Relaxed structures from a DFT study of NH3 adsorbed on Si(100)-(2×1), with one Cl on each dimer atom

They can include metastable forms and reference structures, such as a clean host or a free molecule. Learned potentials proposed many of the starting structures, and made any amorphous part.

A slab (Cl8H19NSi56), relaxed in r2SCAN+rVV10 with the first 32 atoms held:
84
Lattice="10.8715 0 0 0 10.8715 0 0 0 28" pbc="T T F"
H 0.805 0.805 5.004
H 6.24 0.804 5
H 1.913 1.913 5.004
H 7.35 1.914 5
H 3.523 3.523 5.004
H 8.958 3.522 5
H 4.63 4.63 5.004
H 10.068 4.632 5
H 0.804 6.24 5
H 6.241 6.241 5.004
H 7.348 7.348 5.004
H 1.914 7.35 5
H 3.522 8.958 5
H 8.959 8.959 5.004
H 4.632 10.068 5
H 10.066 10.066 5.004
Si 0 0 5.927
Si 5.436 0 5.927
Si 2.718 2.718 5.927
Si 8.154 2.718 5.927
Si 0 5.436 5.927
Si 5.436 5.436 5.927
Si 2.718 8.154 5.927
Si 8.154 8.154 5.927
Si 4.077 1.359 7.286
Si 9.513 1.359 7.286
Si 1.359 4.077 7.286
Si 6.795 4.077 7.286
Si 4.077 6.795 7.286
Si 9.513 6.795 7.286
Si 1.359 9.513 7.286
Si 6.795 9.513 7.286
Si 5.458 2.694 8.633
Si 8.178 5.414 8.633
Si 2.691 5.47 8.643
Si 0.016 8.142 8.643
Si 5.402 8.181 8.643
Si 2.73 10.856 8.643
Si 8.148 0.011 8.651
Si 10.861 2.724 8.651
Si 4.072 4.075 9.902
Si 6.797 6.799 9.902
Si 1.335 1.317 9.955
Si 9.554 9.537 9.955
Si 6.791 1.352 10.061
Si 9.52 4.081 10.062
Si 1.362 6.824 10.081
Si 4.048 9.509 10.081
Si 2.712 2.716 11.216
Si 5.462 5.41 11.213
Si 8.156 8.16 11.216
Si 8.171 2.7 11.437
Si 0.115 10.757 11.361
Si 0.003 5.459 11.453
Si 2.71 8.162 11.523
Si 5.413 10.869 11.453
Si 9.597 1.275 12.66
Si 3.999 1.43 12.706
Si 1.421 4.024 12.686
Si 6.754 4.117 12.686
Si 4.173 6.698 12.686
Si 9.441 6.872 12.706
Si 6.847 9.45 12.686
Si 1.433 9.438 13.105
Si 0.448 2.269 13.901
Si 4.968 3.2 13.904
Si 3.253 4.885 13.886
Si 7.672 5.903 13.904
Si 5.986 7.618 13.887
Si 8.602 10.423 13.901
Si 2.188 0.625 13.98
Si 10.246 8.683 13.98
N 2.395 8.477 14.805
H 2.243 7.474 14.898
H 3.398 8.633 14.896
H 1.982 8.891 15.639
Cl 8.064 0.088 15.817
Cl 5.483 2.761 15.849
Cl 10.782 2.807 15.817
Cl 8.11 5.388 15.849
Cl 2.751 5.325 15.861
Cl 5.547 8.118 15.862
Cl 2.729 0.467 15.993
Cl 10.405 8.142 15.993

A slab (Cl8H19NSi56), relaxed in r2SCAN+rVV10 with the first 32 atoms held:
84
Lattice="10.8715 0 0 0 10.8715 0 0 0 28" pbc="T T F"
H 0.805 0.805 5.004
H 6.24 0.804 5
H 1.913 1.913 5.004
H 7.35 1.914 5
H 3.523 3.523 5.004
H 8.958 3.522 5
H 4.63 4.63 5.004
H 10.068 4.632 5
H 0.804 6.24 5
H 6.241 6.241 5.004
H 7.348 7.348 5.004
H 1.914 7.35 5
H 3.522 8.958 5
H 8.959 8.959 5.004
H 4.632 10.068 5
H 10.066 10.066 5.004
Si 0 0 5.927
Si 5.436 0 5.927
Si 2.718 2.718 5.927
Si 8.154 2.718 5.927
Si 0 5.436 5.927
Si 5.436 5.436 5.927
Si 2.718 8.154 5.927
Si 8.154 8.154 5.927
Si 4.077 1.359 7.286
Si 9.513 1.359 7.286
Si 1.359 4.077 7.286
Si 6.795 4.077 7.286
Si 4.077 6.795 7.286
Si 9.513 6.795 7.286
Si 1.359 9.513 7.286
Si 6.795 9.513 7.286
Si 8.132 0.022 8.643
Si 5.458 2.696 8.643
Si 10.85 2.74 8.643
Si 8.176 5.414 8.643
Si 2.696 5.458 8.643
Si 0.022 8.132 8.643
Si 5.414 8.176 8.643
Si 2.74 10.85 8.643
Si 1.359 1.36 9.922
Si 4.077 4.077 9.922
Si 6.795 6.795 9.922
Si 9.513 9.513 9.922
Si 6.795 1.359 10.077
Si 9.513 4.077 10.077
Si 1.359 6.795 10.077
Si 4.077 9.513 10.077
Si 0 0.001 11.243
Si 2.718 2.718 11.243
Si 5.437 5.436 11.243
Si 8.155 8.154 11.244
Si 5.436 0 11.474
Si 8.154 2.718 11.475
Si 0 5.436 11.474
Si 2.718 8.154 11.472
Si 9.578 1.292 12.726
Si 4.013 1.426 12.724
Si 1.425 4.012 12.724
Si 6.729 4.142 12.726
Si 4.141 6.727 12.723
Si 9.448 6.861 12.724
Si 6.862 9.448 12.724
Si 1.291 9.577 12.722
Si 2.213 0.504 13.931
Si 0.503 2.215 13.938
Si 4.93 3.224 13.939
Si 3.219 4.934 13.941
Si 7.652 5.939 13.937
Si 5.94 7.649 13.931
Si 10.371 8.654 13.942
Si 8.66 10.365 13.939
Cl 2.716 0.007 15.871
Cl 0.013 2.71 15.874
Cl 5.428 2.726 15.874
Cl 2.714 5.449 15.866
Cl 8.147 5.448 15.873
Cl 0.017 8.151 15.866
Cl 5.444 8.151 15.871
Cl 8.162 10.863 15.874
H 2.791 8.195 17.213
N 2.509 7.946 18.154
H 3.347 7.638 18.633
H 2.217 8.806 18.603
